Relaxed structures from a DFT study of these cases:
- a 2-atom Pt cluster on bare WC(0001), ending in W
- a single Pt adatom on bare WC(0001), ending in W
- a 3-atom Pt cluster on bare WC(0001), ending in W
- a 4-atom Pt cluster on bare WC(0001), ending in W
- a 5-atom Pt cluster on bare WC(0001), ending in W
- a 6-atom Pt cluster on bare WC(0001), ending in W

They can include metastable forms and reference structures, such as a clean host or a free molecule. Learned potentials proposed many of the starting structures, and made any amorphous part.

A slab (C36PtW48), relaxed in r2SCAN+rVV10 with the first 36 atoms held:
85
Lattice="10.0706 0 0 -5.0353 8.7213 0 0 0 27" pbc="T T F"
W 0 0 2
W 5.035 0 2
W 2.518 1.454 2
W 7.553 1.454 2
W 0 2.907 2
W 5.035 2.907 2
W -2.518 4.361 2
W 2.518 4.361 2
W 0 5.814 2
W 5.035 5.814 2
W -2.518 7.268 2
W 2.518 7.268 2
C 1.678 0 3.416
C 6.714 0 3.416
C -0.839 1.454 3.416
C 4.196 1.454 3.416
C 1.678 2.907 3.416
C 6.714 2.907 3.416
C -0.839 4.361 3.416
C 4.196 4.361 3.416
C -3.357 5.814 3.416
C 1.678 5.814 3.416
C -0.839 7.268 3.416
C 4.196 7.268 3.416
W 0 0 4.833
W 5.035 0 4.833
W 2.518 1.454 4.833
W 7.553 1.454 4.833
W 0 2.907 4.833
W 5.035 2.907 4.833
W -2.518 4.361 4.833
W 2.518 4.361 4.833
W 0 5.814 4.833
W 5.035 5.814 4.833
W -2.518 7.268 4.833
W 2.518 7.268 4.833
C 1.679 0.001 6.253
C 6.712 0.001 6.253
C -0.84 1.454 6.252
C 4.196 1.454 6.26
C 1.68 2.906 6.253
C 6.712 2.907 6.253
C -0.839 4.361 6.252
C 4.196 4.359 6.253
C -3.357 5.815 6.252
C 1.679 5.814 6.252
C -0.839 7.269 6.253
C 4.196 7.268 6.252
W 0 0 7.665
W 5.036 -0.001 7.676
W 2.517 1.454 7.676
W 7.551 1.454 7.67
W 0 2.908 7.665
W 5.036 2.908 7.676
W -2.517 4.361 7.665
W 2.519 4.359 7.67
W 0 5.814 7.665
W 5.035 5.815 7.665
W -2.517 7.27 7.67
W 2.518 7.268 7.665
C 4.196 1.453 9.136
C 9.227 1.454 9.097
C 1.674 2.908 9.1
C 6.716 2.91 9.1
C -0.839 4.361 9.096
C 4.197 4.365 9.1
C -3.355 5.818 9.097
C 1.681 5.81 9.097
C -0.838 7.264 9.1
C 4.196 7.268 9.096
C -3.361 8.72 9.1
C 1.681 8.718 9.1
W -0.001 2.908 10.45
W -2.516 4.361 10.449
W -0.001 5.812 10.45
W 5.035 5.816 10.449
W 2.519 7.268 10.45
W 5.034 8.72 10.45
W 2.47 1.454 10.493
W 7.576 1.453 10.46
W 5.059 2.949 10.493
W 2.506 4.381 10.46
W -2.529 7.248 10.46
W 0.024 8.68 10.493
Pt 4.196 1.454 12.379

A slab (C36PtW48), relaxed in RPBE with the first 36 atoms held:
85
Lattice="10.0706 0 0 -5.0353 8.7213 0 0 0 27" pbc="T T F"
W 0 0 2
W 5.035 0 2
W 2.518 1.454 2
W 7.553 1.454 2
W 0 2.907 2
W 5.035 2.907 2
W -2.518 4.361 2
W 2.518 4.361 2
W 0 5.814 2
W 5.035 5.814 2
W -2.518 7.268 2
W 2.518 7.268 2
C 1.678 0 3.416
C 6.714 0 3.416
C -0.839 1.454 3.416
C 4.196 1.454 3.416
C 1.678 2.907 3.416
C 6.714 2.907 3.416
C -0.839 4.361 3.416
C 4.196 4.361 3.416
C -3.357 5.814 3.416
C 1.678 5.814 3.416
C -0.839 7.268 3.416
C 4.196 7.268 3.416
W 0 0 4.833
W 5.035 0 4.833
W 2.518 1.454 4.833
W 7.553 1.454 4.833
W 0 2.907 4.833
W 5.035 2.907 4.833
W -2.518 4.361 4.833
W 2.518 4.361 4.833
W 0 5.814 4.833
W 5.035 5.814 4.833
W -2.518 7.268 4.833
W 2.518 7.268 4.833
C 1.679 0.001 6.272
C 6.712 0 6.272
C 4.196 1.454 6.279
C 9.23 1.454 6.271
C 1.679 2.906 6.272
C 6.712 2.907 6.273
C -0.839 4.361 6.271
C 4.197 4.359 6.273
C -3.356 5.815 6.271
C 1.679 5.813 6.271
C -0.839 7.269 6.272
C 4.196 7.268 6.271
W -0.001 0 7.699
W 5.036 0 7.711
W 2.517 1.454 7.711
W 7.551 1.454 7.704
W -0.001 2.907 7.699
W 5.036 2.908 7.711
W -2.517 4.361 7.699
W 2.519 4.359 7.704
W 0 5.814 7.699
W 5.035 5.815 7.7
W -2.517 7.27 7.704
W 2.518 7.268 7.699
C 9.226 1.454 9.15
C -0.839 4.361 9.149
C -3.354 5.819 9.15
C 1.681 5.809 9.15
C 4.196 7.268 9.149
C 1.676 0 9.153
C 4.196 1.454 9.19
C 1.675 2.907 9.153
C 6.715 2.91 9.153
C 4.197 4.363 9.153
C -0.838 7.265 9.153
C 1.68 8.719 9.153
W 10.069 -0.001 10.515
W 7.576 1.454 10.525
W -0.001 2.908 10.515
W -2.517 4.361 10.515
W 2.506 4.38 10.526
W 0 5.813 10.515
W 5.035 5.816 10.515
W -2.529 7.248 10.525
W 2.519 7.267 10.515
W 2.474 1.454 10.562
W 5.057 2.945 10.562
W 0.022 8.683 10.562
Pt 4.196 1.454 12.507

A slab (C36PtW48), relaxed in PBEsol with the first 36 atoms held:
85
Lattice="10.0706 0 0 -5.0353 8.7213 0 0 0 27" pbc="T T F"
W 0 0 2
W 5.035 0 2
W 2.518 1.454 2
W 7.553 1.454 2
W 0 2.907 2
W 5.035 2.907 2
W -2.518 4.361 2
W 2.518 4.361 2
W 0 5.814 2
W 5.035 5.814 2
W -2.518 7.268 2
W 2.518 7.268 2
C 1.678 0 3.416
C 6.714 0 3.416
C -0.839 1.454 3.416
C 4.196 1.454 3.416
C 1.678 2.907 3.416
C 6.714 2.907 3.416
C -0.839 4.361 3.416
C 4.196 4.361 3.416
C -3.357 5.814 3.416
C 1.678 5.814 3.416
C -0.839 7.268 3.416
C 4.196 7.268 3.416
W 0 0 4.833
W 5.035 0 4.833
W 2.518 1.454 4.833
W 7.553 1.454 4.833
W 0 2.907 4.833
W 5.035 2.907 4.833
W -2.518 4.361 4.833
W 2.518 4.361 4.833
W 0 5.814 4.833
W 5.035 5.814 4.833
W -2.518 7.268 4.833
W 2.518 7.268 4.833
C 1.679 0.001 6.248
C 6.713 0 6.248
C -0.84 1.454 6.247
C 1.679 2.906 6.248
C 6.712 2.907 6.248
C -0.839 4.361 6.247
C 4.196 4.359 6.248
C -3.357 5.815 6.247
C 1.679 5.814 6.247
C -0.839 7.269 6.248
C 4.196 7.268 6.247
C 4.196 1.454 6.255
W -0.001 0 7.656
W 2.517 1.454 7.666
W 7.551 1.454 7.661
W -0.001 2.908 7.656
W 5.036 2.908 7.666
W -2.517 4.361 7.656
W 2.519 4.359 7.661
W 0 5.814 7.656
W 5.035 5.815 7.656
W -2.517 7.27 7.661
W 2.518 7.268 7.656
W 0.001 8.72 7.666
C 4.196 1.454 9.122
C 9.226 1.454 9.085
C 1.675 2.908 9.088
C 6.716 2.91 9.088
C -0.839 4.361 9.085
C 4.197 4.364 9.088
C -3.354 5.819 9.085
C 1.681 5.81 9.085
C -0.839 7.264 9.088
C 4.196 7.268 9.085
C -3.36 8.72 9.088
C 1.681 8.719 9.088
W 10.069 0 10.429
W 7.576 1.454 10.44
W -0.001 2.908 10.429
W -2.517 4.362 10.429
W 2.506 4.381 10.44
W 0 5.813 10.429
W 5.036 5.816 10.429
W -2.529 7.248 10.44
W 2.519 7.267 10.429
W 2.47 1.454 10.473
W 5.059 2.948 10.473
W 0.023 8.681 10.473
Pt 4.196 1.454 12.353

A slab (C36Pt2W48), relaxed in r2SCAN+rVV10 with the first 36 atoms held:
86
Lattice="10.0706 0 0 -5.0353 8.7213 0 0 0 27" pbc="T T F"
W 0 0 2
W 5.035 0 2
W 2.518 1.454 2
W 7.553 1.454 2
W 0 2.907 2
W 5.035 2.907 2
W -2.518 4.361 2
W 2.518 4.361 2
W 0 5.814 2
W 5.035 5.814 2
W -2.518 7.268 2
W 2.518 7.268 2
C 1.678 0 3.416
C 6.714 0 3.416
C -0.839 1.454 3.416
C 4.196 1.454 3.416
C 1.678 2.907 3.416
C 6.714 2.907 3.416
C -0.839 4.361 3.416
C 4.196 4.361 3.416
C -3.357 5.814 3.416
C 1.678 5.814 3.416
C -0.839 7.268 3.416
C 4.196 7.268 3.416
W 0 0 4.833
W 5.035 0 4.833
W 2.518 1.454 4.833
W 7.553 1.454 4.833
W 0 2.907 4.833
W 5.035 2.907 4.833
W -2.518 4.361 4.833
W 2.518 4.361 4.833
W 0 5.814 4.833
W 5.035 5.814 4.833
W -2.518 7.268 4.833
W 2.518 7.268 4.833
C -0.839 1.454 6.25
C 6.714 2.908 6.25
C 4.197 1.452 6.251
C 1.68 2.908 6.252
C -0.838 4.363 6.252
C 4.194 4.362 6.251
C -3.357 5.816 6.252
C 1.677 5.815 6.26
C -0.838 7.267 6.26
C 4.194 7.268 6.251
C -3.355 8.72 6.251
C 1.677 8.719 6.253
W 0.001 0 7.659
W 2.518 1.452 7.666
W 7.553 1.454 7.66
W 0.001 2.907 7.664
W 5.035 2.908 7.659
W -2.518 4.361 7.664
W 2.518 4.36 7.672
W 0 5.814 7.681
W 5.034 5.814 7.666
W -2.518 7.268 7.672
W 2.516 7.268 7.677
W 0.001 8.72 7.677
C 1.676 0.001 9.092
C 6.715 0.003 9.101
C -0.838 1.456 9.088
C 4.198 1.456 9.09
C 1.682 2.899 9.096
C 6.715 2.91 9.088
C -0.846 4.349 9.091
C 4.198 4.359 9.092
C 1.682 5.807 9.134
C 6.705 5.813 9.096
C -0.847 7.267 9.134
C 4.197 7.271 9.09
W 0.003 0.003 10.438
W 7.554 1.455 10.439
W -0.008 2.886 10.448
W 5.036 2.912 10.438
W 7.539 4.343 10.448
W 5.042 0.068 10.495
W 2.509 1.469 10.454
W 2.55 4.322 10.488
W -0.032 5.759 10.506
W 5.053 5.814 10.454
W -2.567 7.277 10.488
W 2.573 7.308 10.495
Pt 1.701 5.844 12.398
Pt -0.825 7.302 12.398

A slab (C36Pt2W48, net moment 1.1 μB), relaxed in r2SCAN+rVV10 with the first 36 atoms held:
86
Lattice="10.0706 0 0 -5.0353 8.7213 0 0 0 27" pbc="T T F"
W 0 0 2
W 5.035 0 2
W 2.518 1.454 2
W 7.553 1.454 2
W 0 2.907 2
W 5.035 2.907 2
W -2.518 4.361 2
W 2.518 4.361 2
W 0 5.814 2
W 5.035 5.814 2
W -2.518 7.268 2
W 2.518 7.268 2
C 1.678 0 3.416
C 6.714 0 3.416
C -0.839 1.454 3.416
C 4.196 1.454 3.416
C 1.678 2.907 3.416
C 6.714 2.907 3.416
C -0.839 4.361 3.416
C 4.196 4.361 3.416
C -3.357 5.814 3.416
C 1.678 5.814 3.416
C -0.839 7.268 3.416
C 4.196 7.268 3.416
W 0 0 4.833
W 5.035 0 4.833
W 2.518 1.454 4.833
W 7.553 1.454 4.833
W 0 2.907 4.833
W 5.035 2.907 4.833
W -2.518 4.361 4.833
W 2.518 4.361 4.833
W 0 5.814 4.833
W 5.035 5.814 4.833
W -2.518 7.268 4.833
W 2.518 7.268 4.833
C 1.678 0 6.252
C 6.714 0.001 6.252
C -0.84 1.454 6.252
C 4.197 1.455 6.252
C 1.677 2.907 6.251
C 6.714 2.907 6.257
C -0.84 4.361 6.252
C 4.197 4.36 6.252
C -3.357 5.813 6.252
C 1.679 5.814 6.252
C -0.839 7.269 6.251
C 4.197 7.267 6.251
W 0 0.001 7.666
W 5.036 0.001 7.671
W 2.518 1.453 7.666
W 7.553 1.453 7.674
W -0.002 2.907 7.671
W 5.035 2.907 7.674
W -2.517 4.361 7.675
W 2.518 4.361 7.666
W 0 5.814 7.667
W 5.036 5.813 7.671
W -2.518 7.268 7.667
W 2.517 7.268 7.666
C 1.679 0 9.097
C -0.837 1.451 9.097
C 4.193 1.454 9.096
C 1.675 2.907 9.101
C 6.713 2.906 9.125
C -0.838 4.364 9.097
C 4.193 4.361 9.097
C -3.355 5.817 9.097
C 1.678 5.815 9.097
C -0.838 7.271 9.101
C 4.198 7.265 9.101
C 1.68 8.719 9.096
W 7.569 1.429 10.496
W 2.516 1.452 10.452
W 0.02 2.908 10.459
W 5.006 2.909 10.496
W -2.507 4.38 10.499
W 2.515 4.363 10.452
W 0.002 5.815 10.452
W 5.026 5.832 10.459
W -2.518 7.27 10.452
W 2.517 7.266 10.452
W -5.032 8.72 10.452
W -0.008 8.707 10.459
Pt 6.714 2.909 12.407
Pt 6.752 2.991 14.809

A slab (C36Pt2W48), relaxed in RPBE with the first 36 atoms held:
86
Lattice="10.0706 0 0 -5.0353 8.7213 0 0 0 27" pbc="T T F"
W 0 0 2
W 5.035 0 2
W 2.518 1.454 2
W 7.553 1.454 2
W 0 2.907 2
W 5.035 2.907 2
W -2.518 4.361 2
W 2.518 4.361 2
W 0 5.814 2
W 5.035 5.814 2
W -2.518 7.268 2
W 2.518 7.268 2
C 1.678 0 3.416
C 6.714 0 3.416
C -0.839 1.454 3.416
C 4.196 1.454 3.416
C 1.678 2.907 3.416
C 6.714 2.907 3.416
C -0.839 4.361 3.416
C 4.196 4.361 3.416
C -3.357 5.814 3.416
C 1.678 5.814 3.416
C -0.839 7.268 3.416
C 4.196 7.268 3.416
W 0 0 4.833
W 5.035 0 4.833
W 2.518 1.454 4.833
W 7.553 1.454 4.833
W 0 2.907 4.833
W 5.035 2.907 4.833
W -2.518 4.361 4.833
W 2.518 4.361 4.833
W 0 5.814 4.833
W 5.035 5.814 4.833
W -2.518 7.268 4.833
W 2.518 7.268 4.833
C -0.839 1.455 6.269
C 4.197 1.452 6.271
C 1.68 2.908 6.271
C 6.714 2.908 6.269
C -0.838 4.363 6.272
C 4.194 4.361 6.27
C -3.358 5.816 6.271
C 1.677 5.815 6.279
C -0.838 7.267 6.279
C 4.194 7.268 6.271
C -3.356 8.72 6.27
C 1.677 8.72 6.272
W 0 0.001 7.694
W 2.518 1.452 7.7
W 7.553 1.454 7.695
W 0.001 2.908 7.699
W 5.035 2.908 7.694
W -2.518 4.362 7.699
W 2.518 4.36 7.707
W 0 5.815 7.719
W 5.033 5.814 7.7
W -2.519 7.268 7.707
W 2.516 7.268 7.712
W 0.001 8.72 7.712
C 1.676 0 9.144
C -0.838 1.458 9.141
C 4.198 1.455 9.144
C 1.682 2.9 9.148
C 6.717 2.911 9.141
C -0.843 4.354 9.148
C 4.198 4.358 9.144
C 6.706 5.813 9.148
C 4.196 7.27 9.144
C 6.715 0.002 9.154
C 1.682 5.808 9.187
C -0.846 7.268 9.187
W 0.002 0.003 10.504
W 2.509 1.468 10.519
W 7.553 1.454 10.505
W -0.008 2.888 10.514
W 5.036 2.91 10.504
W 7.54 4.344 10.514
W 5.052 5.814 10.519
W 5.041 0.061 10.562
W 2.549 4.323 10.553
W -0.027 5.767 10.584
W -2.566 7.276 10.553
W 2.568 7.303 10.562
Pt 1.722 5.832 12.525
Pt -0.846 7.314 12.525

A slab (C36Pt2W48), relaxed in PBEsol with the first 36 atoms held:
86
Lattice="10.0706 0 0 -5.0353 8.7213 0 0 0 27" pbc="T T F"
W 0 0 2
W 5.035 0 2
W 2.518 1.454 2
W 7.553 1.454 2
W 0 2.907 2
W 5.035 2.907 2
W -2.518 4.361 2
W 2.518 4.361 2
W 0 5.814 2
W 5.035 5.814 2
W -2.518 7.268 2
W 2.518 7.268 2
C 1.678 0 3.416
C 6.714 0 3.416
C -0.839 1.454 3.416
C 4.196 1.454 3.416
C 1.678 2.907 3.416
C 6.714 2.907 3.416
C -0.839 4.361 3.416
C 4.196 4.361 3.416
C -3.357 5.814 3.416
C 1.678 5.814 3.416
C -0.839 7.268 3.416
C 4.196 7.268 3.416
W 0 0 4.833
W 5.035 0 4.833
W 2.518 1.454 4.833
W 7.553 1.454 4.833
W 0 2.907 4.833
W 5.035 2.907 4.833
W -2.518 4.361 4.833
W 2.518 4.361 4.833
W 0 5.814 4.833
W 5.035 5.814 4.833
W -2.518 7.268 4.833
W 2.518 7.268 4.833
C 1.68 -0.001 6.246
C -0.839 1.454 6.245
C 4.196 1.452 6.247
C 1.68 2.908 6.247
C 6.714 2.908 6.245
C -0.839 4.362 6.247
C 4.195 4.361 6.246
C -3.358 5.816 6.247
C 4.195 7.268 6.247
C 1.677 8.72 6.248
C 1.678 5.815 6.255
C -0.839 7.268 6.255
W 0.001 0.001 7.652
W 5.037 0 7.667
W 2.518 1.452 7.658
W 7.553 1.454 7.653
W 0.001 2.907 7.656
W 5.036 2.908 7.652
W -2.518 4.362 7.656
W 2.519 4.359 7.663
W 0 5.814 7.67
W 5.034 5.814 7.658
W -2.52 7.268 7.663
W 2.517 7.269 7.667
C 1.675 0.001 9.081
C 6.715 0.003 9.089
C -0.838 1.457 9.078
C 4.197 1.457 9.079
C 1.681 2.9 9.085
C 6.716 2.91 9.078
C -0.846 4.349 9.079
C 4.198 4.359 9.081
C 1.683 5.807 9.117
C 6.706 5.814 9.085
C -0.848 7.269 9.117
C 4.198 7.271 9.079
W 0.003 0.003 10.42
W 2.509 1.468 10.436
W 7.554 1.455 10.421
W -0.008 2.886 10.429
W 5.036 2.911 10.42
W 7.539 4.343 10.429
W 5.052 5.814 10.436
W 5.042 0.066 10.473
W 2.549 4.324 10.468
W -0.031 5.761 10.481
W -2.566 7.277 10.468
W 2.572 7.306 10.473
Pt 1.693 5.847 12.372
Pt -0.819 7.297 12.372

A slab (C36Pt2W48, net moment 0.7 μB), relaxed in RPBE with the first 36 atoms held:
86
Lattice="10.0706 0 0 -5.0353 8.7213 0 0 0 27" pbc="T T F"
W 0 0 2
W 5.035 0 2
W 2.518 1.454 2
W 7.553 1.454 2
W 0 2.907 2
W 5.035 2.907 2
W -2.518 4.361 2
W 2.518 4.361 2
W 0 5.814 2
W 5.035 5.814 2
W -2.518 7.268 2
W 2.518 7.268 2
C 1.678 0 3.416
C 6.714 0 3.416
C -0.839 1.454 3.416
C 4.196 1.454 3.416
C 1.678 2.907 3.416
C 6.714 2.907 3.416
C -0.839 4.361 3.416
C 4.196 4.361 3.416
C -3.357 5.814 3.416
C 1.678 5.814 3.416
C -0.839 7.268 3.416
C 4.196 7.268 3.416
W 0 0 4.833
W 5.035 0 4.833
W 2.518 1.454 4.833
W 7.553 1.454 4.833
W 0 2.907 4.833
W 5.035 2.907 4.833
W -2.518 4.361 4.833
W 2.518 4.361 4.833
W 0 5.814 4.833
W 5.035 5.814 4.833
W -2.518 7.268 4.833
W 2.518 7.268 4.833
C 1.678 0 6.27
C 6.714 0.001 6.271
C 4.197 1.455 6.271
C 9.23 1.454 6.271
C 1.677 2.907 6.27
C 6.714 2.907 6.276
C -0.841 4.361 6.271
C 4.197 4.359 6.271
C -3.356 5.813 6.271
C 1.679 5.814 6.27
C -0.839 7.269 6.27
C 4.197 7.267 6.27
W 0 0.001 7.7
W 5.036 0.002 7.705
W 2.518 1.453 7.7
W 7.553 1.453 7.709
W -0.002 2.907 7.705
W 5.035 2.907 7.709
W -2.518 4.361 7.709
W 2.518 4.361 7.7
W 0 5.814 7.7
W 5.036 5.813 7.705
W -2.518 7.268 7.7
W 2.517 7.268 7.7
C 1.678 0 9.148
C 4.194 1.455 9.149
C 9.231 1.451 9.149
C -0.84 4.363 9.149
C 4.194 4.359 9.149
C -3.355 5.815 9.149
C 1.678 5.814 9.148
C 1.681 8.72 9.149
C 1.675 2.907 9.152
C 6.714 2.907 9.182
C -0.837 7.271 9.152
C 4.198 7.264 9.152
W 2.515 1.453 10.517
W 0.017 2.907 10.524
W 2.515 4.362 10.517
W 0.002 5.816 10.517
W 5.027 5.829 10.524
W -2.518 7.271 10.517
W 2.518 7.265 10.517
W -5.033 8.72 10.517
W -0.008 8.707 10.523
W 7.566 1.431 10.567
W 5.01 2.907 10.567
W -2.504 4.384 10.568
Pt 6.716 2.912 12.53
Pt 6.731 2.945 14.949

A slab (C36Pt2W48, net moment 0.5 μB), relaxed in PBEsol with the first 36 atoms held:
86
Lattice="10.0706 0 0 -5.0353 8.7213 0 0 0 27" pbc="T T F"
W 0 0 2
W 5.035 0 2
W 2.518 1.454 2
W 7.553 1.454 2
W 0 2.907 2
W 5.035 2.907 2
W -2.518 4.361 2
W 2.518 4.361 2
W 0 5.814 2
W 5.035 5.814 2
W -2.518 7.268 2
W 2.518 7.268 2
C 1.678 0 3.416
C 6.714 0 3.416
C -0.839 1.454 3.416
C 4.196 1.454 3.416
C 1.678 2.907 3.416
C 6.714 2.907 3.416
C -0.839 4.361 3.416
C 4.196 4.361 3.416
C -3.357 5.814 3.416
C 1.678 5.814 3.416
C -0.839 7.268 3.416
C 4.196 7.268 3.416
W 0 0 4.833
W 5.035 0 4.833
W 2.518 1.454 4.833
W 7.553 1.454 4.833
W 0 2.907 4.833
W 5.035 2.907 4.833
W -2.518 4.361 4.833
W 2.518 4.361 4.833
W 0 5.814 4.833
W 5.035 5.814 4.833
W -2.518 7.268 4.833
W 2.518 7.268 4.833
C 1.679 0 6.246
C 6.714 0.001 6.247
C 4.197 1.455 6.247
C 9.23 1.454 6.247
C 1.677 2.907 6.246
C -0.841 4.361 6.247
C 4.197 4.36 6.247
C -3.356 5.813 6.247
C 1.679 5.814 6.246
C -0.839 7.269 6.246
C 4.197 7.267 6.246
C 6.714 2.907 6.251
W 0 0.001 7.657
W 5.036 0.002 7.662
W 2.518 1.453 7.657
W 7.553 1.453 7.665
W -0.002 2.907 7.662
W 5.034 2.907 7.665
W -2.517 4.361 7.665
W 2.518 4.361 7.657
W 0 5.814 7.657
W 5.036 5.813 7.662
W -2.518 7.268 7.657
W 2.517 7.268 7.657
C 1.678 0 9.084
C -0.838 1.451 9.084
C 4.193 1.454 9.084
C 1.674 2.907 9.088
C 6.714 2.907 9.111
C -0.838 4.364 9.084
C 4.193 4.361 9.084
C -3.355 5.817 9.084
C 1.678 5.814 9.084
C -0.837 7.271 9.088
C 4.198 7.264 9.088
C 1.68 8.719 9.084
W 2.514 1.453 10.431
W 0.016 2.907 10.439
W 2.514 4.362 10.431
W 0.003 5.817 10.431
W 5.027 5.829 10.439
W -2.517 7.271 10.431
W 2.519 7.264 10.431
W -5.033 8.719 10.431
W -0.008 8.707 10.439
W 7.566 1.43 10.477
W 5.008 2.907 10.477
W -2.504 4.384 10.477
Pt 6.716 2.912 12.38
Pt 6.73 2.949 14.74

A slab (C36Pt3W48), relaxed in r2SCAN+rVV10 with the first 36 atoms held:
87
Lattice="10.0706 0 0 -5.0353 8.7213 0 0 0 27" pbc="T T F"
W 0 0 2
W 5.035 0 2
W 2.518 1.454 2
W 7.553 1.454 2
W 0 2.907 2
W 5.035 2.907 2
W -2.518 4.361 2
W 2.518 4.361 2
W 0 5.814 2
W 5.035 5.814 2
W -2.518 7.268 2
W 2.518 7.268 2
C 1.678 0 3.416
C 6.714 0 3.416
C -0.839 1.454 3.416
C 4.196 1.454 3.416
C 1.678 2.907 3.416
C 6.714 2.907 3.416
C -0.839 4.361 3.416
C 4.196 4.361 3.416
C -3.357 5.814 3.416
C 1.678 5.814 3.416
C -0.839 7.268 3.416
C 4.196 7.268 3.416
W 0 0 4.833
W 5.035 0 4.833
W 2.518 1.454 4.833
W 7.553 1.454 4.833
W 0 2.907 4.833
W 5.035 2.907 4.833
W -2.518 4.361 4.833
W 2.518 4.361 4.833
W 0 5.814 4.833
W 5.035 5.814 4.833
W -2.518 7.268 4.833
W 2.518 7.268 4.833
C 6.714 2.907 6.248
C -0.837 1.453 6.251
C 4.194 1.452 6.25
C 1.68 2.907 6.253
C -0.837 4.362 6.25
C 4.195 4.363 6.252
C -3.359 5.816 6.252
C 1.68 5.815 6.259
C -0.84 7.267 6.253
C 4.196 7.268 6.26
C -3.358 8.72 6.259
C 1.678 8.719 6.251
W 0 0.001 7.675
W 2.516 1.453 7.668
W 7.552 1.456 7.657
W 0.002 2.909 7.667
W 5.036 2.906 7.655
W -2.517 4.36 7.656
W 2.519 4.361 7.673
W 0.001 5.815 7.668
W 5.035 5.814 7.677
W -2.518 7.267 7.673
W 2.517 7.268 7.675
W -0.002 8.72 7.667
C 1.679 0.005 9.127
C 6.701 0.012 9.087
C -0.844 1.47 9.086
C 4.198 1.452 9.088
C 1.68 2.905 9.092
C 6.715 2.906 9.079
C -0.839 4.359 9.088
C 4.2 4.357 9.091
C 1.674 5.816 9.127
C 6.714 5.808 9.091
C -0.839 7.264 9.093
C 4.194 7.271 9.125
W 7.54 1.475 10.436
W 5.039 2.904 10.429
W 7.554 4.357 10.43
W 5.036 0.019 10.454
W 10.032 0.046 10.491
W 2.548 1.479 10.482
W -0.017 2.916 10.454
W 2.535 4.299 10.486
W 5.076 5.745 10.499
W -0.038 5.8 10.482
W -2.474 7.223 10.486
W 2.497 7.324 10.492
Pt 1.77 5.802 12.39
Pt -3.394 8.637 12.39
Pt 4.232 7.202 12.456

A slab (C36Pt3W48), relaxed in r2SCAN+rVV10 with the first 36 atoms held:
87
Lattice="10.0706 0 0 -5.0353 8.7213 0 0 0 27" pbc="T T F"
W 0 0 2
W 5.035 0 2
W 2.518 1.454 2
W 7.553 1.454 2
W 0 2.907 2
W 5.035 2.907 2
W -2.518 4.361 2
W 2.518 4.361 2
W 0 5.814 2
W 5.035 5.814 2
W -2.518 7.268 2
W 2.518 7.268 2
C 1.678 0 3.416
C 6.714 0 3.416
C -0.839 1.454 3.416
C 4.196 1.454 3.416
C 1.678 2.907 3.416
C 6.714 2.907 3.416
C -0.839 4.361 3.416
C 4.196 4.361 3.416
C -3.357 5.814 3.416
C 1.678 5.814 3.416
C -0.839 7.268 3.416
C 4.196 7.268 3.416
W 0 0 4.833
W 5.035 0 4.833
W 2.518 1.454 4.833
W 7.553 1.454 4.833
W 0 2.907 4.833
W 5.035 2.907 4.833
W -2.518 4.361 4.833
W 2.518 4.361 4.833
W 0 5.814 4.833
W 5.035 5.814 4.833
W -2.518 7.268 4.833
W 2.518 7.268 4.833
C 1.679 0.001 6.249
C -0.839 1.455 6.249
C 4.198 1.453 6.25
C 1.68 2.91 6.252
C 6.711 2.909 6.25
C -0.841 4.363 6.25
C 4.194 4.361 6.259
C 1.68 5.813 6.259
C 6.711 5.815 6.25
C -0.837 7.266 6.25
C 4.195 7.266 6.252
C 1.68 8.719 6.25
W 0 0 7.661
W 2.519 1.454 7.663
W 7.552 1.456 7.66
W -0.001 2.908 7.663
W 5.034 2.906 7.673
W 2.517 4.36 7.684
W 7.551 4.361 7.666
W 0 5.813 7.672
W 5.033 5.815 7.678
W -2.516 7.268 7.66
W 2.52 7.266 7.678
W 0.001 8.72 7.667
C 1.68 0.006 9.087
C 6.717 0.004 9.088
C 4.197 1.44 9.092
C -0.835 1.458 9.087
C 1.673 2.897 9.088
C 6.714 2.904 9.087
C -0.852 4.355 9.091
C 4.198 4.353 9.135
C -3.355 5.819 9.088
C 1.67 5.812 9.135
C -0.842 7.266 9.087
C 4.199 7.271 9.095
W 0.008 0.014 10.44
W 2.517 1.435 10.446
W 7.559 1.459 10.44
W -0.017 2.898 10.444
W -2.516 7.275 10.44
W 5.031 0.006 10.456
W 5.067 2.872 10.49
W 2.479 4.294 10.517
W -2.511 4.361 10.456
W -0.048 5.824 10.49
W 5.097 5.85 10.499
W 2.519 7.34 10.498
Pt 4.25 4.381 12.396
Pt 1.662 5.882 12.396
Pt 2.551 4.434 14.215
